Relaxed point defects in In4Sb3As (P-43m)

Each is one defect in a periodic cell, named by the atoms that it adds and removes. Nearby atoms may have rearranged, and its site needn't be the most stable one. Unless it was free, the lattice is the bulk crystal's, which may come from another functional.

Sn in place of one Sb atom (As12In48Sb35Sn, charge -1), relaxed in r2SCAN+rVV10:
96
Lattice="6.413 12.8261 6.413 6.413 6.413 -12.8261 -6.413 12.8261 -6.413" pbc="T T T"
In 1.507 20.833 -17.66
Sb 3.205 12.826 -16.027
Sb 0.001 16.041 -16.029
Sb 3.212 25.65 -16.003
In 1.554 17.714 -14.375
In 4.84 20.785 -14.375
Sb 3.211 9.644 -12.82
As 0.002 12.828 -12.824
As 6.4 12.835 -12.833
Sb 3.201 16.033 -12.83
As -0.018 19.232 -12.823
As 6.407 19.244 -12.826
Sb 3.207 22.469 -12.831
As 6.412 25.656 -12.822
In 1.547 14.382 -11.274
In -1.542 17.694 -11.272
In 4.861 17.692 -11.28
In 1.548 20.791 -11.302
In 7.954 20.794 -11.278
In 4.866 24.098 -11.281
In 7.961 27.206 -11.275
In 4.916 11.254 -11.247
Sb 3.201 6.412 -9.593
Sb 0.012 9.622 -9.616
Sn 6.412 9.615 -9.615
Sb -3.204 12.829 -9.615
Sb 3.201 12.823 -9.645
Sb 0.002 16.03 -9.621
Sb 6.41 16.023 -9.616
Sb 3.198 19.242 -9.62
Sb 6.412 22.447 -9.612
Sb 3.209 25.653 -9.621
In 4.903 8 -7.994
In 1.565 11.291 -7.958
In 7.907 11.253 -7.992
In -1.538 14.383 -7.966
In 4.853 14.357 -7.962
In 1.539 17.693 -7.964
In 7.96 17.693 -7.961
In 4.862 20.787 -7.962
In 1.543 24.107 -7.967
In 7.961 24.101 -7.957
In 4.866 27.204 -7.961
In 11.275 20.792 -7.942
Sb 3.208 3.209 -6.411
As 0.001 6.417 -6.408
Sb -3.204 9.622 -6.408
Sb 3.194 9.594 -6.41
As -6.394 12.824 -6.415
As 0.001 12.826 -6.416
As 6.423 12.833 -6.401
Sb -3.193 16.006 -6.42
Sb 3.206 16.033 -6.415
Sb 9.623 16.033 -6.403
As -0.005 19.238 -6.411
As 6.417 19.243 -6.407
Sb 3.209 22.448 -6.408
In 1.542 7.974 -4.858
In -1.541 11.285 -4.86
In 4.85 11.281 -4.883
In 1.541 14.38 -4.867
In 7.952 14.385 -4.859
In -1.57 17.698 -4.869
In 4.863 17.695 -4.865
In 11.275 17.715 -4.865
In 1.542 20.79 -4.869
In 7.979 20.793 -4.867
In 4.868 24.112 -4.859
Sb 0.003 3.21 -3.192
Sb 3.201 6.409 -3.209
Sb -0.004 9.619 -3.205
Sb 6.408 9.617 -3.215
Sb -3.204 12.822 -3.233
Sb 3.2 12.822 -3.204
Sb -0.016 16.031 -3.204
Sb 6.408 16.035 -3.195
Sb 3.204 19.242 -3.2
Sb 0.006 22.445 -3.208
In -1.546 7.973 -1.552
In 4.859 7.962 -1.552
In 4.861 14.374 -1.551
In 7.957 17.698 -1.55
In -1.548 20.795 -1.553
In 1.544 24.106 -1.55
In 1.558 4.873 -1.528
In 1.537 11.279 -1.548
In 1.538 17.692 -1.548
In 4.868 20.797 -1.546
Sb 3.202 9.618 0.004
As 6.415 12.829 0.004
Sb 3.209 16.035 0.004
In 4.863 11.28 1.548
In 1.553 7.946 1.551
In 7.962 14.385 1.55
In 4.869 17.698 1.552
Sb 3.208 12.832 3.209

Sn in place of one Sb atom (As12In48Sb35Sn, atomic moments summing to 0.6 μB), relaxed in r2SCAN+rVV10:
96
Lattice="6.413 12.8261 6.413 6.413 6.413 -12.8261 -6.413 12.8261 -6.413" pbc="T T T"
In 1.469 20.778 -17.665
Sb 3.205 12.827 -16.02
Sb 0.003 16.037 -16.017
In 1.563 17.697 -14.366
In 4.83 20.795 -14.366
In 4.853 27.198 -14.365
Sb 3.223 9.655 -12.804
As 0.008 12.826 -12.812
Sb -3.2 16.035 -12.817
Sb 3.213 16.029 -12.814
As 0.018 19.22 -12.786
As 6.393 19.254 -12.816
Sb 3.199 22.475 -12.812
As 6.406 25.656 -12.81
In 4.94 11.274 -11.254
In 1.553 14.371 -11.26
In 7.97 14.37 -11.257
In -1.54 17.677 -11.254
In 4.865 17.695 -11.264
In 1.569 20.792 -11.262
In 7.947 20.796 -11.27
In 4.866 24.099 -11.265
In 7.958 27.203 -11.268
Sb 3.227 6.428 -9.578
Sb 0.011 9.62 -9.607
Sn 6.421 9.639 -9.603
Sb -3.209 12.823 -9.608
Sb 3.22 12.823 -9.627
Sb 9.602 12.814 -9.576
Sb 0.004 16.024 -9.592
Sb 6.414 16.031 -9.601
Sb 3.212 19.238 -9.587
Sb 9.613 19.247 -9.614
Sb 0 22.442 -9.607
Sb 6.411 22.449 -9.6
Sb 3.209 25.653 -9.607
In 1.569 11.284 -7.959
In 4.942 7.963 -7.941
In 7.879 11.264 -7.939
In -1.549 14.365 -7.944
In 4.853 14.372 -7.948
In 1.538 17.698 -7.939
In 7.961 17.698 -7.945
In 4.877 20.789 -7.939
In 11.26 20.793 -7.942
In 1.546 24.109 -7.949
In 7.965 24.097 -7.948
In 4.87 27.196 -7.949
As 0.004 6.425 -6.398
Sb -3.207 9.621 -6.4
Sb 3.23 9.615 -6.41
As 0.013 12.824 -6.404
As 6.411 12.853 -6.371
Sb -3.224 16.006 -6.388
Sb 3.207 16.041 -6.397
Sb 9.616 16.031 -6.392
As -0.02 19.232 -6.389
As 6.433 19.251 -6.384
Sb 3.207 22.446 -6.397
In 1.555 7.969 -4.856
In -1.545 11.286 -4.862
In 1.542 14.384 -4.852
In 4.87 17.704 -4.853
In 1.541 20.783 -4.858
In 4.872 24.107 -4.853
In 4.856 11.291 -4.845
In 7.954 14.393 -4.831
In -1.581 17.69 -4.843
In 11.268 17.699 -4.848
In 7.996 20.8 -4.848
Sb -0.001 3.21 -3.187
Sb 3.213 6.411 -3.199
Sb 0.006 9.637 -3.206
Sb -3.212 12.829 -3.221
Sb 3.197 12.833 -3.181
Sb -0.016 16.032 -3.188
Sb 6.415 16.053 -3.176
Sb 3.202 19.24 -3.19
Sb -0.007 22.434 -3.206
In -1.541 7.973 -1.557
In 1.54 24.087 -1.551
In 1.554 4.867 -1.527
In 4.86 7.961 -1.531
In 1.533 11.289 -1.526
In 4.866 14.382 -1.533
In 1.535 17.696 -1.536
In 7.966 17.706 -1.53
In 4.867 20.794 -1.541
As 0.004 6.44 -0.007
Sb 3.206 9.627 0.016
As 6.416 12.833 0.014
Sb 3.204 16.038 0.014
As -0.006 25.629 -0.014
In 4.864 11.286 1.559
In 7.96 14.381 1.561
In 4.868 17.699 1.557

Cd in place of one In atom (As6CdIn23Sb18, charge +1), loosely relaxed in r2SCAN+rVV10:
48
Lattice="6.413 -6.413 6.413 6.413 -6.413 -6.413 6.413 12.8261 0" pbc="T T T"
Cd 8.229 -4.395 -4.522
In 10.884 4.39 -4.436
Sb 9.553 -6.371 -3.183
Sb 9.598 0.029 -3.175
Sb 6.28 -3.104 -3.117
Sb 12.923 3.106 -3.111
Sb 9.59 6.438 -3.131
In 11.342 -10.971 -1.594
In 14.347 -1.616 -1.584
In 8.004 -7.956 -1.503
In 4.944 -4.917 -1.477
In 11.245 -4.871 -1.523
In 7.906 -1.485 -1.518
In 11.235 1.54 -1.465
In 4.821 1.665 -1.531
In 7.97 4.801 -1.474
In 8.108 10.697 -1.5
Sb 15.998 -3.324 -0.073
As 12.759 -0.149 -0.062
As 6.434 0.173 -0.051
Sb 9.596 -3.164 -0.027
Sb 3.193 3.342 -0.032
As 6.431 6.376 0.034
As 6.466 -6.447 0.056
As 12.713 -6.424 0.069
Sb 16.009 3.186 0.089
Sb 9.74 3.315 0.113
Sb 3.398 -3.316 0.246
In 14.38 1.297 1.379
In 7.914 -4.76 1.531
In 4.891 -1.258 1.514
In 8.007 1.635 1.524
In 14.319 -4.919 1.555
In 11.219 -1.566 1.591
In 4.849 4.9 1.586
In 7.979 7.852 1.587
In 11.122 -7.899 1.665
In 11.437 4.936 1.786
Sb 6.397 -2.958 3.077
Sb 12.921 2.912 3.087
Sb 12.831 -3.196 3.195
Sb 9.573 0.03 3.206
Sb 6.377 3.174 3.189
Sb 9.411 -6.303 3.367
Sb 9.657 6.444 3.358
As 6.634 -6.528 4.251
In 11.329 1.448 4.85
In 7.904 -1.46 4.885

Cd in place of one In atom (As6CdIn23Sb18, atomic moments summing to 0.5 μB), relaxed in r2SCAN+rVV10:
48
Lattice="6.413 -6.413 6.413 6.413 -6.413 -6.413 6.413 12.8261 0" pbc="T T T"
Cd 7.886 -4.934 -4.918
In 11.275 4.861 -4.897
Sb 9.621 -6.365 -3.255
Sb 6.461 -3.213 -3.248
Sb 12.812 -3.215 -3.203
Sb 9.617 -0.004 -3.198
Sb 6.405 3.203 -3.203
Sb 12.829 3.225 -3.214
Sb 9.638 6.416 -3.215
In 7.989 -7.933 -1.561
In 4.888 -4.828 -1.568
In 11.285 1.555 -1.555
In 7.968 4.874 -1.56
In 11.269 -4.895 -1.536
In 14.37 -1.558 -1.549
In 7.93 -1.547 -1.545
In 4.837 1.542 -1.54
Sb 9.641 -9.618 -0.01
As 12.819 -6.425 0.007
Sb 3.206 -3.196 -0.009
Sb 9.614 -3.205 -0.012
Sb 16.016 -3.226 -0.004
As 6.397 -0.002 -0.003
As 12.826 -0.005 -0.007
Sb 3.204 3.203 0.023
Sb 9.607 3.195 -0.009
As 6.407 6.413 -0.013
As 12.82 6.415 -0.022
In 7.955 -4.875 1.534
In 11.275 -1.552 1.547
In 7.937 1.547 1.541
In 14.393 1.541 1.528
In 11.275 4.86 1.533
In 7.951 7.974 1.532
In 11.289 -7.964 1.578
In 14.366 -4.884 1.554
In 4.865 -1.539 1.567
In 4.864 4.869 1.55
Sb 9.598 -6.421 3.199
Sb 6.406 -3.226 3.196
Sb 9.601 -0.012 3.201
Sb 12.82 3.179 3.175
Sb 9.594 6.404 3.174
In 14.345 4.847 4.848
In 11.264 7.929 4.847
In 7.945 -1.571 4.883
In 11.268 1.541 4.855
As 12.8 6.384 6.362

Cd in place of one In atom (As12CdIn47Sb36, charge -1), relaxed in r2SCAN+rVV10:
96
Lattice="6.413 12.8261 6.413 6.413 6.413 -12.8261 -6.413 12.8261 -6.413" pbc="T T T"
Sb 3.185 19.274 -16.052
Sb 0.001 16.043 -16.028
In 4.872 14.367 -14.366
In 1.581 17.714 -14.389
Sb 3.229 9.615 -12.818
As 0.002 12.823 -12.824
As 6.418 12.808 -12.819
Sb -3.207 16.029 -12.822
Sb 3.208 16.025 -12.825
As 0.003 19.242 -12.838
Sb 3.215 22.448 -12.832
In 1.551 14.378 -11.277
In -1.541 17.703 -11.285
In 4.868 17.692 -11.282
In 1.551 20.792 -11.29
In 4.868 24.104 -11.281
In 4.892 11.26 -11.237
Sb 3.221 6.411 -9.615
Sb 0.003 9.616 -9.619
Sb 6.459 9.594 -9.628
Sb -3.207 12.825 -9.603
Sb 3.203 12.822 -9.619
Sb 0.002 16.031 -9.625
Sb 6.413 16.024 -9.618
Sb 3.208 19.237 -9.62
Sb 0.004 22.444 -9.619
Sb 6.417 22.444 -9.612
Sb 9.619 25.649 -9.618
Sb 3.211 25.65 -9.617
In 4.881 8 -7.976
In 1.539 11.291 -7.953
In 7.937 11.273 -7.965
In 4.86 14.372 -7.959
In 1.546 17.692 -7.965
In 7.961 17.687 -7.963
In 4.865 20.786 -7.96
In 1.547 24.108 -7.961
In 4.87 27.208 -7.963
In -1.567 14.415 -7.944
In 7.971 24.099 -7.949
As -0.001 6.412 -6.409
Sb -3.203 9.631 -6.41
Sb 3.198 9.619 -6.41
As -0.015 12.83 -6.409
As 6.41 12.827 -6.401
Sb -3.222 16.008 -6.368
Sb 3.207 16.031 -6.407
Sb 9.61 16.017 -6.408
As 0.008 19.24 -6.415
As 6.418 19.237 -6.409
As 12.811 19.219 -6.425
Sb 3.213 22.447 -6.41
In 1.548 7.966 -4.863
In 4.86 11.279 -4.866
Cd -4.902 14.341 -4.9
In 1.535 14.38 -4.863
In 7.953 14.373 -4.861
In -1.557 17.686 -4.892
In 4.864 17.696 -4.864
In 11.279 17.694 -4.892
In 1.55 20.787 -4.873
In 7.973 20.789 -4.865
In 4.861 24.116 -4.857
In -1.564 11.301 -4.83
Sb 0.003 3.201 -3.186
Sb 3.204 6.41 -3.21
Sb 0 9.611 -3.203
Sb 3.203 12.824 -3.204
Sb -0.01 16.035 -3.2
Sb 6.414 16.033 -3.199
Sb -3.202 19.224 -3.2
Sb 3.206 19.238 -3.201
Sb 0.003 22.43 -3.213
In 4.865 7.959 -1.553
In -1.562 14.352 -1.562
In -1.554 20.787 -1.552
In 1.584 4.848 -1.525
In 1.543 11.278 -1.544
In 4.864 14.373 -1.548
In 1.542 17.691 -1.547
In 7.966 17.702 -1.549
In 4.861 20.796 -1.544
In 1.519 24.108 -1.545
Sb 3.207 9.612 0.003
As 0.001 12.829 0.003
As 6.414 12.824 0.006
Sb 3.211 16.032 0.003
As 0.004 19.243 0.006
In 4.863 11.275 1.549
In 1.544 14.376 1.544
In 1.55 7.95 1.551
In 7.96 14.377 1.559
In 4.873 17.687 1.557
In 1.55 20.802 1.55
Sb 3.197 12.821 3.199
In 4.865 14.344 4.866

Ge in place of one Sb atom (As6GeIn24Sb17, charge +1), relaxed in r2SCAN+rVV10:
48
Lattice="6.413 -6.413 6.413 6.413 -6.413 -6.413 6.413 12.8261 0" pbc="T T T"
As 6.454 -6.195 -6.228
In 11.301 4.92 -4.903
In 7.854 -4.505 -4.435
Sb 9.784 0.051 -3.372
Sb 9.664 -6.398 -3.31
Sb 12.802 3.265 -3.169
Sb 9.638 6.438 -3.236
Sb 12.751 -3.138 -3.126
Sb 6.382 3.179 -3.139
Ge 6.108 -2.819 -2.846
In 8.465 -1.764 -1.794
In 4.798 1.35 -1.663
In 8.031 -7.923 -1.57
In 11.386 -5.057 -1.551
In 4.835 -4.772 -1.594
In 7.984 4.899 -1.581
In 11.28 -11.253 -1.493
In 14.426 -1.51 -1.511
In 11.345 1.51 -1.532
In 1.496 -1.417 -1.425
As 6.257 -0.749 -0.73
As 6.388 -6.364 -0.106
Sb 9.665 3.223 -0.061
Sb 9.64 -9.574 0.042
Sb 9.745 -3.391 0.023
Sb 16.053 -3.213 0.014
As 12.887 0.034 0.048
Sb 3.208 3.053 0.032
As 6.48 6.418 -0.012
Sb 9.427 9.502 -0.018
As 12.915 -6.493 0.055
In 4.776 -1.682 1.347
In 4.918 4.814 1.372
In 7.789 -4.797 1.503
In 11.35 -1.595 1.488
In 11.326 4.912 1.491
In 11.283 -7.93 1.634
In 14.352 -4.826 1.572
In 14.372 1.642 1.621
In 7.894 7.928 1.676
In 8.354 1.92 1.983
Sb 9.425 -6.39 3.096
Sb 6.326 -3.131 3.201
Sb 9.713 -0.12 3.25
Sb 9.671 6.411 3.22
Sb 12.805 3.308 3.267
In 8.005 -1.64 4.901
In 11.319 1.546 4.879

Ge in place of one Sb atom (As12GeIn48Sb35, charge -1), relaxed in r2SCAN+rVV10:
96
Lattice="6.413 12.8261 6.413 6.413 6.413 -12.8261 -6.413 12.8261 -6.413" pbc="T T T"
As 0.021 19.268 -19.197
In 1.439 20.909 -17.563
Sb 3.206 12.817 -16.024
Sb 0.001 16.038 -16.024
Sb 3.185 25.622 -15.997
In 4.873 14.356 -14.353
In 1.557 17.709 -14.367
In 4.839 20.781 -14.365
In 4.847 27.19 -14.375
As -0.019 19.259 -12.851
Sb 3.182 22.469 -12.851
Sb 3.229 9.642 -12.79
As 0.001 12.823 -12.817
As 6.395 12.794 -12.79
Sb -3.205 16.031 -12.823
Sb 3.205 16.025 -12.821
As 6.411 19.24 -12.819
As 6.41 25.649 -12.82
In 7.963 14.349 -11.269
In 1.557 14.365 -11.262
In -1.539 17.707 -11.289
In 4.863 17.689 -11.274
In 1.549 20.788 -11.302
In 7.959 20.79 -11.27
In 4.851 24.094 -11.29
In 7.957 27.198 -11.269
In 4.978 11.162 -11.157
Sb 3.227 6.436 -9.587
Sb 0.013 9.617 -9.613
Ge 6.41 9.613 -9.606
Sb -3.211 12.826 -9.609
Sb 3.222 12.794 -9.639
Sb -0.006 16.028 -9.615
Sb 6.411 16.019 -9.61
Sb 3.198 19.239 -9.618
Sb 9.624 19.241 -9.608
Sb 6.409 22.447 -9.611
Sb 3.205 25.647 -9.619
In 4.973 8.074 -8.067
In 7.839 11.169 -8.069
In 4.853 14.35 -7.96
In 1.539 17.694 -7.957
In 7.961 17.689 -7.957
In 4.86 20.785 -7.958
In 1.54 24.103 -7.965
In 4.866 27.198 -7.96
In 1.562 11.288 -7.949
In -1.562 14.387 -7.943
In 11.273 20.788 -7.929
In 7.969 24.094 -7.942
As 0.004 6.413 -6.409
Sb -3.207 9.616 -6.401
Sb 3.219 9.589 -6.433
As -0.005 12.824 -6.407
As 6.425 12.797 -6.433
Sb -3.224 16.003 -6.377
Sb 3.205 16.027 -6.413
Sb 9.623 16.03 -6.4
As -0.004 19.24 -6.401
As 6.414 19.239 -6.405
Sb 3.206 22.446 -6.406
In 1.558 7.973 -4.869
In 4.852 11.275 -4.887
In 1.544 14.375 -4.862
In 7.949 14.36 -4.881
In -1.571 17.697 -4.862
In 4.861 17.691 -4.864
In 11.272 17.713 -4.86
In 1.542 20.795 -4.855
In 7.979 20.785 -4.864
In 4.863 24.108 -4.852
In -1.558 11.29 -4.848
Sb 0.002 3.204 -3.182
Sb 3.2 6.402 -3.202
Sb -0.005 9.609 -3.198
Sb 6.408 9.611 -3.214
Sb -3.227 12.843 -3.225
Sb 3.206 12.815 -3.203
Sb -0.015 16.024 -3.199
Sb 6.421 16.029 -3.205
Sb 3.204 19.235 -3.195
Sb 0 22.447 -3.184
In 4.867 14.373 -1.553
In 7.972 17.705 -1.555
In 1.558 4.867 -1.517
In 4.858 7.958 -1.547
In 1.543 11.275 -1.542
In 1.539 17.685 -1.544
In 4.865 20.795 -1.543
In 1.536 24.125 -1.519
Sb 3.202 9.61 0.013
As 6.413 12.825 0.007
Sb 3.214 16.029 0.006
In 4.863 11.276 1.555
In 7.959 14.384 1.554
In 4.873 17.692 1.555

Ag in place of one In atom (AgAs6In23Sb18, charge -2), relaxed in r2SCAN+rVV10:
48
Lattice="6.413 -6.413 6.413 6.413 -6.413 -6.413 6.413 12.8261 0" pbc="T T T"
As 6.435 -6.398 -6.401
Ag 7.896 -4.92 -4.933
In 11.306 4.88 -4.914
Sb 9.529 -6.293 -3.263
Sb 6.538 -3.285 -3.259
Sb 12.78 -3.206 -3.197
Sb 9.623 -0.032 -3.188
Sb 12.84 3.239 -3.192
Sb 9.66 6.423 -3.205
In 8.051 -7.927 -1.554
In 4.903 -4.779 -1.562
In 14.376 -1.568 -1.568
In 11.282 1.553 -1.566
In 7.973 4.882 -1.571
In 11.259 -4.947 -1.544
In 7.882 -1.553 -1.537
In 4.815 1.62 -1.52
Sb 9.659 -9.63 0.008
As 12.831 -6.457 0.016
As 6.419 -6.407 -0.02
Sb 3.213 -3.168 0.013
Sb 9.618 -3.207 -0.023
Sb 16.027 -3.227 0.003
As 6.368 0.022 0.014
As 12.832 -0.007 -0.014
Sb 9.616 3.209 -0.004
As 6.414 6.425 -0.017
Sb 3.13 3.139 0.097
In 11.271 -1.555 1.536
In 14.402 1.53 1.531
In 7.924 1.566 1.545
In 4.835 4.846 1.484
In 11.29 4.879 1.536
In 7.951 7.992 1.531
In 11.324 -8.012 1.641
In 7.963 -4.864 1.553
In 14.376 -4.906 1.55
In 4.823 -1.492 1.644
Sb 9.621 -6.411 3.215
Sb 6.415 -3.206 3.216
Sb 12.835 -3.209 3.192
Sb 9.601 0.004 3.181
Sb 12.842 3.195 3.176
Sb 9.602 6.42 3.182
In 11.274 1.549 4.834
In 8.02 -1.59 4.897
In 14.334 4.886 4.877
In 11.304 7.911 4.872

Ag in place of one In atom (AgAs6In23Sb18, atomic moments summing to 1 μB), relaxed in r2SCAN+rVV10:
48
Lattice="6.413 -6.413 6.413 6.413 -6.413 -6.413 6.413 12.8261 0" pbc="T T T"
As 12.817 6.409 -6.405
Ag 7.869 -4.952 -4.947
In 11.262 4.852 -4.929
Sb 9.571 -6.294 -3.27
Sb 6.535 -3.25 -3.264
Sb 9.645 0.01 -3.205
Sb 6.386 3.205 -3.165
Sb 12.829 3.231 -3.238
Sb 9.642 6.414 -3.232
In 7.952 -7.906 -1.581
In 4.919 -4.862 -1.586
In 11.278 -4.874 -1.555
In 7.968 -1.542 -1.555
In 14.372 -1.543 -1.552
In 11.306 1.563 -1.551
In 7.976 4.88 -1.556
In 4.833 1.537 -1.486
Sb 9.634 -9.597 -0.041
As 6.42 -6.398 0.012
As 12.812 -6.41 0.019
Sb 3.235 -3.182 -0.042
Sb 9.632 -3.2 -0.005
Sb 15.994 -3.237 -0.011
As 6.432 -0.001 0.01
As 12.83 -0.001 0.001
Sb 9.623 3.201 -0.005
As 6.424 6.431 -0.016
Sb 3.154 3.152 0.14
In 14.389 1.562 1.531
In 4.885 4.884 1.53
In 11.275 4.867 1.544
In 7.98 7.987 1.52
In 11.3 -7.984 1.566
In 14.356 -4.872 1.581
In 7.977 -4.849 1.564
In 11.284 -1.551 1.555
In 4.852 -1.508 1.559
In 7.976 1.542 1.572
Sb 9.618 -6.431 3.231
Sb 6.389 -3.205 3.226
Sb 9.608 -0.049 3.24
Sb 6.414 3.211 3.201
Sb 12.816 3.189 3.186
Sb 9.598 6.415 3.181
In 7.938 -1.59 4.932
In 11.268 1.54 4.854
In 14.318 4.868 4.869
In 11.276 7.91 4.865

Ag in place of one In atom (AgAs6In23Sb18, charge +2), relaxed in r2SCAN+rVV10:
48
Lattice="6.413 -6.413 6.413 6.413 -6.413 -6.413 6.413 12.8261 0" pbc="T T T"
Ag 7.865 -5.031 -4.945
In 11.235 4.862 -4.949
Sb 9.626 -6.253 -3.261
Sb 6.54 -3.257 -3.268
Sb 12.825 3.242 -3.284
Sb 9.652 0.022 -3.229
Sb 9.624 6.426 -3.249
Sb 6.376 3.216 -3.149
In 7.901 -7.881 -1.602
In 4.904 -4.896 -1.578
In 8.021 -1.544 -1.562
In 11.317 1.574 -1.561
In 7.982 4.889 -1.558
In 11.324 -4.839 -1.517
In 14.365 -1.52 -1.548
In 4.863 1.488 -1.501
Sb 9.632 -9.569 -0.071
As 6.408 -6.398 0.024
As 12.827 -6.393 0.041
Sb 3.237 -3.156 -0.045
Sb 9.647 -3.194 0.015
Sb 15.98 -3.228 -0.034
As 6.467 -0.012 -0.001
As 12.826 0.014 -0.009
As 19.188 0.031 -0.042
Sb 9.619 3.19 -0.027
As 6.41 6.416 -0.027
Sb 3.151 3.111 0.149
In 11.309 -7.978 1.538
In 4.886 -1.493 1.538
In 14.385 1.597 1.512
In 11.259 4.837 1.537
In 7.972 7.976 1.489
In 7.982 -4.855 1.561
In 14.368 -4.835 1.592
In 11.305 -1.531 1.563
In 7.999 1.539 1.571
In 4.903 4.881 1.554
Sb 9.574 6.404 3.139
Sb 9.613 -6.451 3.229
Sb 6.393 -3.2 3.223
Sb 6.437 3.206 3.194
Sb 12.793 3.173 3.189
Sb 9.603 -0.071 3.256
In 11.219 7.919 4.805
In 11.256 1.53 4.868
In 14.302 4.861 4.859
In 7.901 -1.587 4.954

Ag in place of one In atom (AgAs6In23Sb18, charge -1, atomic moments summing to 0.5 μB), relaxed in r2SCAN+rVV10:
48
Lattice="6.413 -6.413 6.413 6.413 -6.413 -6.413 6.413 12.8261 0" pbc="T T T"
As 6.425 -6.42 -6.389
Ag 7.9 -4.933 -4.944
In 11.285 4.857 -4.908
Sb 9.612 -6.3 -3.336
Sb 6.543 -3.231 -3.323
Sb 9.647 0.004 -3.188
Sb 6.4 3.189 -3.17
Sb 12.852 3.234 -3.216
Sb 9.657 6.423 -3.219
In 8.025 -7.887 -1.609
In 11.276 -4.909 -1.577
In 4.943 -4.793 -1.619
In 7.935 -1.557 -1.572
In 14.394 -1.551 -1.555
In 7.987 4.879 -1.562
In 4.837 1.535 -1.476
In 17.707 1.492 -1.517
In 11.315 1.565 -1.549
Sb 9.65 -9.585 -0.026
As 6.437 -6.386 -0.034
As 12.801 -6.423 0.027
Sb 3.25 -3.188 -0.027
Sb 9.634 -3.209 -0.03
Sb 16.019 -3.236 0.001
As 6.433 -0.018 0.023
As 12.841 -0.011 0.005
Sb 9.636 3.205 0.007
As 6.433 6.428 -0.01
Sb 3.189 3.157 0.143
In 7.981 -4.856 1.543
In 11.284 -1.571 1.549
In 14.411 1.555 1.518
In 4.895 4.885 1.545
In 11.307 4.888 1.532
In 7.991 7.993 1.524
In 11.283 -7.967 1.629
In 14.368 -4.89 1.567
In 4.883 -1.547 1.605
In 7.975 1.538 1.567
Sb 9.592 -6.408 3.239
Sb 6.424 -3.241 3.235
Sb 9.609 -0.056 3.241
Sb 6.424 3.208 3.215
Sb 12.838 3.19 3.179
Sb 9.621 6.423 3.187
In 11.28 1.541 4.845
In 14.325 4.865 4.89
In 7.948 -1.605 4.953

Ag in place of one In atom (AgAs6In23Sb18, charge +1, atomic moments summing to 0.5 μB), relaxed in r2SCAN+rVV10:
48
Lattice="6.413 -6.413 6.413 6.413 -6.413 -6.413 6.413 12.8261 0" pbc="T T T"
As 12.766 6.383 -6.344
Ag 7.896 -4.945 -4.972
In 11.205 4.808 -4.896
Sb 9.652 -6.323 -3.364
Sb 6.505 -3.195 -3.345
Sb 12.835 3.217 -3.253
Sb 9.656 0.048 -3.223
Sb 9.617 6.422 -3.237
Sb 6.365 3.2 -3.131
In 7.935 -7.872 -1.64
In 4.939 -4.862 -1.648
In 11.283 -4.862 -1.596
In 8.009 -1.545 -1.604
In 14.386 -1.529 -1.544
In 17.684 1.514 -1.507
In 11.322 1.567 -1.529
In 7.989 4.875 -1.55
In 7.906 11.29 -1.481
In 4.852 1.498 -1.446
Sb 9.615 -9.553 -0.056
Sb 3.278 -3.191 -0.054
As 6.433 -6.373 -0.022
As 12.781 -6.385 0.019
Sb 15.976 -3.253 -0.012
Sb 9.636 -3.209 -0.031
As 6.487 -0.03 0.003
As 12.83 -0.007 0.016
Sb 9.644 3.208 0.013
As 6.45 6.436 -0.013
Sb 3.207 3.172 0.199
In 7.985 -4.846 1.546
In 4.947 -1.566 1.541
In 14.374 1.595 1.525
In 11.301 4.892 1.536
In 8.017 7.986 1.52
In 11.242 -7.92 1.563
In 14.327 -4.857 1.586
In 11.279 -1.566 1.56
In 8.007 1.53 1.577
In 4.945 4.927 1.58
Sb 6.453 3.216 3.2
Sb 12.817 3.213 3.211
Sb 9.627 6.426 3.195
Sb 9.581 -6.407 3.268
Sb 6.434 -3.235 3.264
Sb 9.614 -0.073 3.273
In 11.277 1.539 4.871
In 7.92 -1.587 4.996

Ag in place of one In atom (AgAs6In23Sb18, charge +3, atomic moments summing to 0.5 μB), relaxed in r2SCAN+rVV10:
48
Lattice="6.413 -6.413 6.413 6.413 -6.413 -6.413 6.413 12.8261 0" pbc="T T T"
In 11.233 -1.568 -4.786
In 7.897 1.519 -4.724
In 10.843 4.416 -4.388
Ag 8.143 -4.647 -4.262
Sb 9.769 -6.483 -3.271
Sb 6.316 -3.03 -3.251
Sb 12.87 3.033 -3.156
Sb 9.478 6.46 -3.17
Sb 12.842 -3.155 -3.146
Sb 9.624 0.011 -3.142
Sb 6.388 3.187 -3.065
In 10.799 -10.661 -1.874
In 2.177 -2.081 -1.87
In 8.016 -7.998 -1.712
In 4.864 -4.828 -1.699
In 11.27 -4.844 -1.572
In 7.947 -1.537 -1.546
In 14.34 -1.53 -1.443
In 11.22 1.528 -1.428
In 7.981 4.813 -1.443
In 4.963 1.639 -1.222
As 12.676 6.23 -0.341
Sb 15.935 -3.301 0.017
Sb 9.578 -3.236 0.023
As 6.351 6.305 0.019
As 12.78 -6.3 0.053
As 12.663 -0.136 0.059
As 6.568 0.025 0.088
Sb 9.638 3.207 0.145
Sb 15.81 3.279 0.191
Sb 9.74 9.394 0.207
Sb 3.105 3.105 0.267
In 7.792 -5.075 1.077
In 11.196 -7.821 1.473
In 5.008 -1.567 1.458
In 14.152 1.417 1.539
In 11.338 4.934 1.576
In 7.871 7.755 1.555
In 11.189 -1.642 1.717
In 8.004 1.559 1.718
Sb 12.814 3.203 3.249
Sb 9.622 6.392 3.279
Sb 9.75 -6.237 3.393
Sb 6.594 -3.01 3.365
Sb 9.633 -0.015 3.366
As 7.119 -5.64 3.566
In 11.322 1.537 4.963
In 8.052 -1.448 5.2
